Relaxed point defects in Mg3ZnSe4 (Pmn21)

Each is one defect in a periodic cell, named by the atoms that it adds and removes. Nearby atoms may have rearranged, and its site needn't be the most stable one. Unless it was free, the lattice is the bulk crystal's, which may come from another functional.

Mg in place of one Se atom (Mg19Se23Zn6, charge +2), relaxed in r2SCAN:
48
Lattice="0 7.2154 -6.7614 8.3323 0 -6.7614 -8.3323 -7.2154 -6.7614" pbc="T T T"
Zn 0.013 -1.235 -17.758
Se -0.002 1.057 -16.827
Mg 0.009 -6.024 -14.284
Mg -2.019 -2.343 -14.315
Mg 1.96 -2.348 -14.307
Mg -0.005 1.028 -14.281
Zn -4.206 1.24 -14.28
Mg 6.258 4.833 -14.286
Zn 4.155 1.177 -14.247
Se -4.091 -1.077 -13.453
Se -2.091 -4.773 -13.448
Se -2.114 2.272 -13.447
Se 2.095 2.282 -13.442
Mg -0.011 -1.251 -11.889
Mg -2.049 -4.877 -10.876
Mg 2.037 -4.877 -10.884
Mg -4.203 -1.12 -10.878
Mg 4.178 -1.124 -10.851
Mg -2.113 2.363 -10.875
Mg 2.125 2.373 -10.866
Mg 6.262 2.419 -10.902
Mg 4.211 6.086 -10.885
Se -6.319 -2.355 -10.099
Se -1.984 -2.353 -10.113
Se 1.952 -2.358 -10.116
Se 0.002 1.031 -10.127
Se 2.063 4.832 -10.13
Se 6.342 4.859 -10.102
Se -4.166 -5.954 -9.973
Se 4.202 1.246 -9.958
Se -4.189 1.248 -9.945
Zn -0.019 -1.236 -9.123
Zn 4.219 1.246 -7.5
Mg 2.17 4.85 -7.531
Mg -2.241 -2.507 -7.418
Mg 2.192 -2.487 -7.411
Mg 0.015 1.304 -7.42
Se -6.221 -4.774 -6.692
Se -0.029 -1.243 -6.702
Se -4.266 -1.15 -6.665
Se 4.197 -1.098 -6.705
Se -2.174 2.385 -6.717
Se 2.19 2.409 -6.719
Se 0.041 5.99 -6.679
Mg 2.102 2.418 -4.144
Zn 0.019 -1.208 -3.884
Se -2.032 -2.397 -3.363
Se 0.013 1.143 -3.358

Mg in place of one Se atom (Mg19Se23Zn6, charge +4), relaxed in r2SCAN:
48
Lattice="0 7.2154 -6.7614 8.3323 0 -6.7614 -8.3323 -7.2154 -6.7614" pbc="T T T"
Zn -0.016 -1.163 -17.703
Mg 2.392 2.179 -17.408
Se 0.002 1.231 -16.862
Mg -2.673 -2.638 -14.503
Mg -0.032 -6.055 -14.354
Mg -0.006 1.71 -14.373
Mg 6.256 4.872 -14.332
Zn -4.209 1.197 -14.179
Zn 4.273 1.205 -14.228
Se 2.217 2.343 -13.451
Se -4.262 -1.083 -13.397
Se -2.213 2.365 -13.394
Se -1.964 -4.69 -13.239
Mg -0.004 -3.654 -11.624
Mg -4.119 -1.271 -10.869
Mg 2.163 2.405 -10.857
Mg 6.267 2.49 -10.948
Mg 4.083 6.062 -10.903
Mg 4.18 -1.103 -10.795
Mg -1.982 2.407 -10.81
Mg -2.374 -5.044 -10.667
Se 1.967 4.854 -10.156
Se 1.983 -2.478 -10.122
Se -6.347 -2.305 -10.072
Se 6.287 4.946 -10.113
Se -1.951 -2.512 -10.043
Se 0.095 1.165 -10.035
Se -3.915 1.053 -9.891
Se 4.249 1.304 -9.927
Se -4.45 -6.022 -9.829
Zn 0.015 -1.13 -9.484
Mg -5.774 -2.622 -7.682
Mg 1.987 4.921 -7.583
Zn 4.066 1.204 -7.522
Mg 0.062 1.37 -7.452
Mg 2.219 -2.421 -7.422
Mg -2.123 -2.38 -7.33
Se 0.056 -1.171 -6.785
Se 4.221 -1.046 -6.7
Se -2.123 2.459 -6.719
Se 2.228 2.521 -6.691
Se -4.175 -1.083 -6.598
Se -0.042 6.053 -6.595
Se -6.344 -4.759 -6.49
Mg 1.962 2.479 -4.162
Zn -0.024 -1.155 -4.14
Se -2.025 -2.351 -3.386
Se -0.055 1.164 -3.374

Mg in place of one Se atom (Mg19Se23Zn6, charge -2), loosely relaxed in r2SCAN:
48
Lattice="0 7.2154 -6.7614 8.3323 0 -6.7614 -8.3323 -7.2154 -6.7614" pbc="T T T"
Zn -0.036 -1.267 -17.635
Se 0.105 1.067 -16.958
Mg 0.16 1.542 -14.391
Mg -2.037 -2.307 -14.313
Mg 2.133 -2.3 -14.281
Zn -4.078 1.278 -14.315
Mg 0.056 -6.001 -14.172
Zn 4.194 1.152 -14.233
Mg 6.252 4.788 -14.238
Se 0.025 -0.989 -13.646
Se -4.134 -1.063 -13.461
Se -2.074 -4.739 -13.447
Se -2.102 2.401 -13.377
Se 2.338 2.4 -13.25
Mg 0.158 -1.562 -11.164
Mg 2.008 -4.215 -10.994
Mg -1.878 -4.633 -10.876
Mg -4.317 -0.944 -10.878
Mg 6.283 2.277 -10.88
Mg 4.189 6.052 -10.858
Mg -2.007 2.324 -10.783
Mg 2.144 2.34 -10.726
Mg 3.859 -1.462 -10.534
Se -6.3 -2.368 -10.114
Se 0.086 0.963 -10.061
Se 6.271 4.745 -10.119
Se -4.005 -5.954 -10.022
Se -2.296 -2.207 -9.982
Se -4.279 1.434 -9.955
Se 2.077 4.831 -10.005
Se 4.233 1.118 -9.897
Zn 0.238 -3.388 -9.32
Mg 2.177 -2.484 -7.71
Mg 0.086 1.116 -7.489
Zn 4.257 1.215 -7.453
Mg -2.039 -2.352 -7.401
Mg 2.129 4.839 -7.447
Se -6.112 -4.775 -6.777
Se -2.051 2.325 -6.695
Se 2.201 2.384 -6.661
Se 4.2 -1.115 -6.649
Se 0.011 5.986 -6.603
Se 0.106 -1.217 -6.492
Se -4.146 -1.124 -6.522
Zn 0.02 -1.217 -4.051
Mg 2.176 2.391 -4.072
Se -1.977 -2.424 -3.268
Se 0.08 1.135 -3.24

Mg in place of one Se atom (Mg19Se23Zn6, charge -4), relaxed in r2SCAN:
48
Lattice="0 7.2154 -6.7614 8.3323 0 -6.7614 -8.3323 -7.2154 -6.7614" pbc="T T T"
Mg -0.266 -1.323 -17.53
Zn 0.398 0.966 -17.035
Mg 0.123 1.101 -14.6
Mg 1.99 -2.325 -14.382
Mg 6.201 4.722 -14.352
Zn -4.136 1.248 -14.286
Zn 4.19 1.265 -14.267
Mg -2.218 -2.377 -13.926
Se -2.008 2.351 -13.509
Se -2.164 -4.853 -13.338
Se -4.337 -1.009 -13.259
Se 2.186 2.377 -13.349
Se -0.032 -1.206 -13.243
Mg 0.16 -6.085 -12.802
Mg 4.188 -1.171 -10.968
Mg -1.943 2.378 -10.973
Mg -5.687 -0.294 -10.915
Mg 2.071 -4.551 -10.752
Zn -0.089 -1.273 -10.779
Mg 2.18 2.374 -10.811
Mg 4.242 6.02 -10.786
Mg 6.384 2.281 -10.737
Mg -1.661 -4.868 -10.644
Se -6.4 -2.65 -10.116
Se -2.126 -2.323 -10.094
Se 2.05 4.821 -10.075
Se -4.027 -6.024 -9.976
Se 0.076 1.16 -10.015
Se 2.088 -2.128 -9.936
Se 4.242 1.15 -9.948
Se -3.997 1.454 -9.909
Se 6.072 4.605 -9.784
Mg -2.117 -2.437 -7.596
Mg 0.013 1.161 -7.458
Zn 4.271 1.17 -7.458
Mg 2.095 4.802 -7.48
Mg 2.09 -2.424 -7.402
Se -4.195 -1.099 -6.758
Se -5.998 -4.653 -6.673
Se 2.185 2.305 -6.714
Se -0.077 5.777 -6.703
Se -0.031 -1.248 -6.567
Se 4.2 -1.188 -6.619
Se -2.099 2.343 -6.579
Zn 0.016 -1.159 -4.073
Mg 2.156 2.199 -4.1
Se -2.032 -2.389 -3.398
Se 0.094 1.053 -3.184

Mg in place of one Se atom (Mg19Se23Zn6, charge +1, atomic moments summing to 0.3 μB), relaxed in r2SCAN:
48
Lattice="0 7.2154 -6.7614 8.3323 0 -6.7614 -8.3323 -7.2154 -6.7614" pbc="T T T"
Zn 0.036 -1.234 -17.74
Se 0.006 1.049 -16.756
Mg 0.025 -6.068 -14.269
Mg -1.705 -2.456 -14.296
Mg 1.708 -2.473 -14.302
Zn -4.132 1.162 -14.251
Zn 4.095 1.163 -14.272
Mg 6.255 4.815 -14.275
Mg -0.019 1.046 -14.149
Se -3.921 -1.17 -13.494
Se -2.136 2.387 -13.46
Se 2.107 2.375 -13.453
Se -2.102 -4.884 -13.446
Mg -0.003 -1.111 -12.021
Mg -2.015 -4.882 -10.875
Mg 2.01 -4.874 -10.89
Mg -4.181 -1.114 -10.93
Mg 4.144 -1.119 -10.91
Mg -2.113 2.393 -10.898
Mg 2.109 2.393 -10.882
Mg 6.241 2.416 -10.88
Mg 4.228 6.074 -10.869
Se -6.283 -2.357 -10.112
Se -1.977 -2.331 -10.143
Se 1.926 -2.33 -10.143
Se 2.066 4.848 -10.106
Se 6.359 4.846 -10.108
Se -4.134 -5.967 -9.962
Se -0.009 1.154 -9.992
Se 4.171 1.235 -9.957
Se -4.19 1.258 -9.974
Zn -0.04 -1.17 -9.181
Mg -2.335 -2.428 -7.479
Mg 2.162 -2.434 -7.459
Zn 4.2 1.214 -7.488
Mg 2.25 4.848 -7.503
Mg -0.005 1.343 -7.354
Se -6.167 -4.901 -6.694
Se -4.422 -1.166 -6.711
Se -0.076 -1.223 -6.723
Se 4.187 -1.119 -6.693
Se -2.23 2.37 -6.691
Se 2.202 2.405 -6.683
Se 0.071 5.939 -6.674
Mg 2.133 2.417 -4.115
Zn 0.017 -1.205 -3.9
Se -2.055 -2.363 -3.359
Se 0.016 1.149 -3.358

Mg in place of one Se atom (Mg19Se23Zn6, charge -1, atomic moments summing to 0.3 μB), loosely relaxed in r2SCAN:
48
Lattice="0 7.2154 -6.7614 8.3323 0 -6.7614 -8.3323 -7.2154 -6.7614" pbc="T T T"
Zn -0.019 -1.243 -17.663
Se 0.079 1.116 -16.919
Mg -2.034 -2.338 -14.269
Mg 2.153 -2.335 -14.319
Zn -4.101 1.245 -14.276
Mg 0.128 1.339 -14.31
Mg 6.228 4.816 -14.263
Mg 0.046 -6.004 -14.194
Zn 4.233 1.204 -14.245
Se -2.104 -4.79 -13.46
Se 0.065 -1.121 -13.506
Se -4.127 -1.084 -13.448
Se -2.093 2.386 -13.418
Se 2.293 2.374 -13.301
Mg 2.089 -4.326 -10.955
Mg 0.455 -1.454 -10.975
Mg -2.021 -4.758 -10.893
Mg -4.214 -1.003 -10.869
Mg 6.272 2.341 -10.866
Mg 4.174 6.048 -10.873
Mg 3.909 -1.363 -10.751
Mg -2.002 2.357 -10.825
Mg 2.135 2.385 -10.754
Se -6.276 -2.345 -10.134
Se -2.083 -2.275 -10.079
Se 6.286 4.802 -10.088
Se -4.094 -5.976 -9.988
Se 0.083 1.031 -10.043
Se -4.233 1.403 -9.96
Se 2.047 4.858 -10.024
Se 4.214 1.147 -9.939
Zn 0.245 -3.464 -9.207
Mg -2.012 -2.367 -7.46
Mg 2.053 -2.44 -7.523
Mg 0.066 1.179 -7.475
Zn 4.215 1.213 -7.494
Mg 2.124 4.851 -7.46
Se -6.127 -4.787 -6.753
Se -4.115 -1.112 -6.655
Se 4.151 -1.124 -6.684
Se -2.067 2.379 -6.679
Se 2.197 2.402 -6.675
Se -0.004 5.993 -6.611
Se 0.039 -1.158 -6.467
Mg 2.135 2.406 -4.098
Zn -0.016 -1.182 -4.019
Se -2.042 -2.395 -3.3
Se 0.051 1.166 -3.247

Mg in place of one Se atom (Mg19Se23Zn6, charge -3, atomic moments summing to 0.4 μB), relaxed in r2SCAN:
48
Lattice="0 7.2154 -6.7614 8.3323 0 -6.7614 -8.3323 -7.2154 -6.7614" pbc="T T T"
Mg -0.089 -1.439 -17.433
Zn 0.409 0.968 -17.052
Mg -0.002 1.057 -14.562
Mg 2.042 -2.303 -14.347
Zn -4.096 1.213 -14.338
Mg 6.201 4.741 -14.311
Zn 4.152 1.278 -14.248
Mg -2.202 -2.427 -13.932
Se -2.049 2.364 -13.488
Se 2.102 2.341 -13.39
Se -2.141 -4.897 -13.308
Se -4.321 -1.035 -13.314
Se -0.03 -1.241 -13.249
Mg 0.198 -6.075 -12.918
Mg -5.611 -0.337 -11.04
Mg 2.048 -4.488 -10.925
Mg 4.193 -1.14 -10.912
Mg -2.028 2.388 -10.942
Zn -0.089 -1.219 -10.771
Mg 2.121 2.365 -10.837
Mg 4.244 5.981 -10.787
Mg 6.385 2.276 -10.736
Mg -1.641 -4.738 -10.643
Se -6.219 -2.649 -10.081
Se -2.135 -2.257 -10.087
Se 2.042 4.812 -10.07
Se -3.948 -6.049 -10.01
Se 2.064 -2.138 -9.953
Se 0.013 1.182 -10.004
Se 4.214 1.197 -9.926
Se -4.137 1.481 -9.916
Se 6.143 4.628 -9.791
Mg -2.125 -2.412 -7.58
Mg 2.072 4.786 -7.486
Mg 2.067 -2.441 -7.412
Mg -0.001 1.158 -7.441
Zn 4.248 1.163 -7.438
Se -5.989 -4.682 -6.757
Se -4.183 -1.075 -6.71
Se 2.175 2.307 -6.688
Se -0.036 -1.249 -6.559
Se 4.173 -1.199 -6.619
Se -2.129 2.344 -6.58
Se -0.072 5.777 -6.596
Zn 0.016 -1.156 -4.073
Mg 2.195 2.178 -4.08
Se -2.031 -2.378 -3.356
Se 0.108 1.059 -3.161

Zn in place of one Se atom (Mg18Se23Zn7, charge +4), relaxed in r2SCAN:
48
Lattice="0 7.2154 -6.7614 8.3323 0 -6.7614 -8.3323 -7.2154 -6.7614" pbc="T T T"
Zn 0.045 -1.694 -17.799
Mg -2.046 -2.353 -14.23
Mg 2.114 -2.329 -14.209
Zn 0.246 -5.889 -14.058
Zn 4.149 1.121 -14.081
Zn -4.052 1.178 -14.132
Mg 6.254 4.538 -14.013
Se -2.016 -4.88 -13.435
Se -4.103 -1.132 -13.355
Se 0.022 -1.274 -13.262
Se 2.254 2.408 -13.266
Se -2.175 2.437 -13.198
Mg 0.031 1.219 -13.011
Mg -2.422 -4.531 -10.948
Mg 2.517 -4.538 -10.905
Zn 0.019 -1.291 -10.82
Mg -4.082 -1.086 -10.801
Mg 4.113 -1.144 -10.809
Mg 6.304 2.444 -10.808
Mg 4.209 6.131 -10.823
Mg -6.244 -4.804 -10.672
Mg 2.209 2.501 -10.714
Mg -2.086 2.468 -10.617
Se 0.08 1.154 -10.107
Se -6.25 -2.309 -10.026
Se 2.118 4.917 -9.964
Se 6.323 4.887 -10.047
Se -1.992 -2.32 -9.915
Se 2.032 -2.32 -9.901
Se -4.123 -5.955 -9.84
Se -4.147 1.242 -9.77
Se 4.279 1.233 -9.758
Mg 6.252 0.046 -8.378
Mg 0.08 1.082 -7.481
Mg 2.133 4.914 -7.418
Mg -2.021 -2.39 -7.334
Mg 2.157 -2.4 -7.338
Zn 3.994 1.373 -7.258
Se 4.299 -1.05 -6.653
Se -6.104 -4.802 -6.626
Se -4.137 -1.18 -6.571
Se -2.064 2.171 -6.567
Se -0.048 6.118 -6.609
Se 2.041 2.474 -6.507
Se 0.081 -1.239 -6.45
Zn 0.102 -1.228 -4.029
Se -2.011 -2.224 -3.081
Se -0.025 1.115 -3.03

Zn in place of one Se atom (Mg18Se23Zn7, charge -2), loosely relaxed in r2SCAN:
48
Lattice="0 7.2154 -6.7614 8.3323 0 -6.7614 -8.3323 -7.2154 -6.7614" pbc="T T T"
Zn 0.075 -1.262 -17.743
Zn 0.056 0.914 -16.888
Mg 2.009 -2.408 -14.358
Mg -0.052 1.158 -14.354
Mg -2.034 -2.44 -14.269
Zn -4.102 1.231 -14.348
Zn 4.042 1.21 -14.297
Mg 6.191 4.718 -14.323
Se -4.134 -1.122 -13.488
Se -2.167 -4.856 -13.41
Se -2.156 2.394 -13.38
Se 2.084 2.378 -13.374
Se -0.005 -1.248 -13.246
Mg 0.053 -6.2 -13.005
Mg 1.682 -4.473 -10.987
Mg -4.296 -1.075 -10.902
Mg 4.137 -1.11 -10.895
Mg 6.372 2.286 -10.853
Mg -1.687 -4.516 -10.847
Zn -0.036 -1.077 -10.8
Mg -2.284 2.394 -10.834
Mg 2.076 2.429 -10.829
Mg 4.347 6.039 -10.837
Se -6.237 -2.54 -10.147
Se 6.363 4.697 -10.069
Se 2.119 4.883 -10.117
Se -3.847 -5.957 -10.036
Se -2.11 -2.124 -9.988
Se -4.501 1.335 -9.995
Se -0.089 1.27 -10.025
Se 4.182 1.252 -9.969
Se 2.01 -2.157 -9.948
Mg -0.024 1.165 -7.453
Zn 4.21 1.158 -7.495
Mg 2.176 4.734 -7.549
Mg -2.15 -2.391 -7.428
Mg 2.064 -2.403 -7.387
Se -6.103 -4.815 -6.765
Se 0.008 5.7 -6.76
Se 4.194 -1.172 -6.658
Se -4.262 -1.121 -6.703
Se -2.218 2.288 -6.699
Se 2.167 2.29 -6.696
Se -0.04 -1.232 -6.538
Mg 2.203 2.223 -4.082
Zn 0.021 -1.151 -4.047
Se -2.09 -2.362 -3.36
Se 0.091 1.089 -3.204

Zn in place of one Se atom (Mg18Se23Zn7, charge -4), loosely relaxed in r2SCAN:
48
Lattice="0 7.2154 -6.7614 8.3323 0 -6.7614 -8.3323 -7.2154 -6.7614" pbc="T T T"
Zn 0.004 -1.422 -17.617
Se 0.04 0.896 -16.912
Mg 0.123 1.363 -14.387
Zn -4.094 1.218 -14.346
Mg 0.038 -6.099 -14.223
Mg -2.041 -2.347 -14.243
Zn 4.145 1.109 -14.218
Mg 6.176 4.775 -14.248
Se -4.178 -1.138 -13.463
Se -0.125 -0.983 -13.456
Se -2.11 2.448 -13.481
Se -2.047 -4.801 -13.412
Se 2.239 2.387 -13.293
Mg 1.929 -2.41 -12.723
Mg 2.085 -4.888 -10.889
Mg -2.244 2.557 -10.891
Mg -6.149 -4.8 -10.754
Mg -1.698 -4.605 -10.823
Mg -4.304 -1.234 -10.84
Zn 0.226 -0.961 -10.804
Mg 6.235 2.277 -10.846
Mg 2.096 2.373 -10.759
Mg 4.231 6.074 -10.814
Mg 3.833 -1.37 -10.565
Zn 1.677 -2.615 -10.136
Se -2.156 -2.251 -10.07
Se 6.248 4.705 -10.06
Se -3.947 -5.935 -10.046
Se -6.343 -2.436 -9.978
Se -0.131 1.441 -9.995
Se 2.096 4.868 -10.018
Se -4.155 1.153 -9.939
Se 4.175 1.209 -9.832
Mg 2.122 -2.458 -7.733
Mg -2.142 -2.304 -7.532
Mg 0.012 1.122 -7.472
Mg 2.089 4.788 -7.456
Zn 4.233 1.215 -7.388
Se -6.146 -4.972 -6.793
Se 4.174 -1.114 -6.589
Se -2.128 2.342 -6.646
Se 2.16 2.351 -6.609
Se -0.038 5.903 -6.601
Se 0.032 -1.256 -6.54
Se -4.147 -1.107 -6.529
Zn 0.015 -1.228 -4.101
Se -2.044 -2.259 -3.258
Se 0.052 1.122 -3.282

Zn in place of one Se atom (Mg18Se23Zn7, charge +3, atomic moments summing to 0.4 μB), relaxed in r2SCAN:
48
Lattice="0 7.2154 -6.7614 8.3323 0 -6.7614 -8.3323 -7.2154 -6.7614" pbc="T T T"
Zn 0.005 -2.303 -18.005
Mg -2.091 -2.341 -14.206
Mg 2.117 -2.307 -14.208
Zn -4.065 1.187 -14.15
Zn 0.265 -5.865 -14.072
Zn 4.134 1.118 -14.092
Mg 6.362 4.562 -13.931
Se -2.022 -4.857 -13.424
Se -4.144 -1.108 -13.339
Se 2.237 2.4 -13.259
Se 0.009 -1.285 -13.235
Se -2.172 2.436 -13.198
Mg 0.024 1.206 -12.998
Mg -2.458 -4.553 -10.944
Mg 2.496 -4.546 -10.901
Zn 0.026 -1.286 -10.8
Mg -4.109 -1.097 -10.787
Mg 4.141 -1.143 -10.774
Mg 6.393 2.546 -10.848
Mg 4.197 6.139 -10.816
Mg -6.311 -4.701 -10.712
Mg 2.247 2.48 -10.697
Mg -2.083 2.475 -10.608
Se 0.089 1.157 -10.095
Se -6.239 -2.255 -9.981
Se 2.104 4.905 -9.977
Se 6.25 4.935 -9.97
Se -4.204 -5.933 -9.855
Se -1.992 -2.33 -9.916
Se 2.044 -2.319 -9.882
Se -4.149 1.245 -9.783
Se 4.355 1.244 -9.797
Mg 6.322 0.056 -8.381
Mg 0.074 1.118 -7.449
Mg 2.079 4.942 -7.419
Mg -2.026 -2.384 -7.331
Mg 2.18 -2.393 -7.314
Zn 4.029 1.372 -7.298
Se 4.325 -1.059 -6.653
Se -6.091 -4.765 -6.62
Se -2.108 2.162 -6.602
Se -0.036 6.206 -6.603
Se -4.135 -1.176 -6.539
Se 0.084 -1.227 -6.459
Se 2.078 2.48 -6.549
Zn 0.094 -1.217 -4.029
Se -1.997 -2.24 -3.058
Se -0.019 1.125 -3.063

Zn in place of one Se atom (Mg18Se23Zn7, charge -1, atomic moments summing to 0.3 μB), relaxed in r2SCAN:
48
Lattice="0 7.2154 -6.7614 8.3323 0 -6.7614 -8.3323 -7.2154 -6.7614" pbc="T T T"
Zn 0.078 -1.313 -17.527
Zn 0.02 0.887 -16.792
Mg -2.075 -2.428 -14.265
Mg 2.052 -2.395 -14.325
Zn -4.131 1.224 -14.31
Zn 4.056 1.215 -14.295
Mg 6.246 4.772 -14.238
Mg 0.014 -6.125 -14.146
Mg -0.077 1.188 -14.149
Se -4.152 -1.116 -13.469
Se -2.12 -4.855 -13.413
Se 2.095 2.393 -13.373
Se -0.009 -1.255 -13.275
Se -2.201 2.422 -13.348
Mg 1.676 -4.536 -10.972
Mg -1.694 -4.517 -10.851
Mg -4.291 -1.079 -10.89
Mg 4.155 -1.135 -10.869
Mg 6.309 2.265 -10.882
Zn -0.019 -1.084 -10.818
Mg -2.28 2.401 -10.784
Mg 2.083 2.433 -10.814
Mg 4.333 6.021 -10.825
Se -6.198 -2.585 -10.106
Se 6.33 4.645 -10.056
Se 2.103 4.882 -10.061
Se -3.82 -5.982 -9.997
Se 2.01 -2.194 -9.984
Se -2.096 -2.123 -10.007
Se -4.503 1.324 -9.988
Se -0.077 1.256 -10.04
Se 4.171 1.227 -9.941
Mg -0.009 1.154 -7.469
Zn 4.207 1.181 -7.468
Mg 2.112 4.777 -7.481
Mg -2.136 -2.372 -7.449
Mg 2.082 -2.391 -7.422
Se -6.175 -4.831 -6.754
Se -4.231 -1.106 -6.68
Se -2.192 2.305 -6.71
Se 2.161 2.314 -6.677
Se 4.19 -1.151 -6.642
Se 0.011 5.863 -6.594
Se -0.023 -1.237 -6.539
Zn 0.022 -1.243 -4.066
Mg 2.275 2.215 -4.084
Se -2.063 -2.358 -3.291
Se 0.091 1.069 -3.254

Zn in place of one Se atom (Mg18Se23Zn7, charge -3, atomic moments summing to 0.4 μB), loosely relaxed in r2SCAN:
48
Lattice="0 7.2154 -6.7614 8.3323 0 -6.7614 -8.3323 -7.2154 -6.7614" pbc="T T T"
Zn 0.058 -1.286 -17.575
Se 0.038 1.065 -16.877
Mg -2.075 -2.386 -14.256
Zn -4.124 1.199 -14.298
Mg 0.054 1.263 -14.311
Mg 0.002 -6.111 -14.241
Zn 4.116 1.157 -14.211
Mg 6.205 4.788 -14.212
Se -0.13 -1.079 -13.456
Se -2.103 -4.842 -13.43
Se -4.17 -1.152 -13.446
Se -2.14 2.417 -13.447
Se 2.168 2.407 -13.352
Mg 1.97 -2.43 -12.791
Mg 2.187 -4.863 -10.917
Mg -2.198 2.505 -10.857
Mg -1.948 -4.736 -10.843
Mg -4.228 -1.275 -10.828
Zn 0.26 -1.032 -10.812
Mg 6.241 2.345 -10.847
Mg 2.059 2.4 -10.802
Mg 4.203 6.042 -10.806
Mg 4.028 -1.263 -10.628
Zn 1.916 -2.512 -10.172
Se -2.083 -2.348 -10.053
Se 6.295 4.781 -10.067
Se -4.074 -5.983 -10.001
Se -6.328 -2.404 -9.986
Se -0.108 1.365 -10.003
Se 2.053 4.873 -10.009
Se -4.122 1.112 -9.924
Se 4.162 1.259 -9.875
Mg 2.166 -2.38 -7.711
Mg -2.147 -2.341 -7.506
Mg -0.006 1.135 -7.469
Zn 4.179 1.194 -7.424
Mg 2.082 4.793 -7.435
Se -6.185 -4.988 -6.801
Se 0.021 -1.255 -6.56
Se 4.197 -1.108 -6.578
Se 2.138 2.345 -6.617
Se -2.148 2.354 -6.646
Se -0.03 5.929 -6.563
Se -4.14 -1.087 -6.538
Zn 0.007 -1.209 -4.131
Mg 2.115 2.438 -4.008
Se 0.012 1.121 -3.293
Se -1.995 -2.298 -3.236
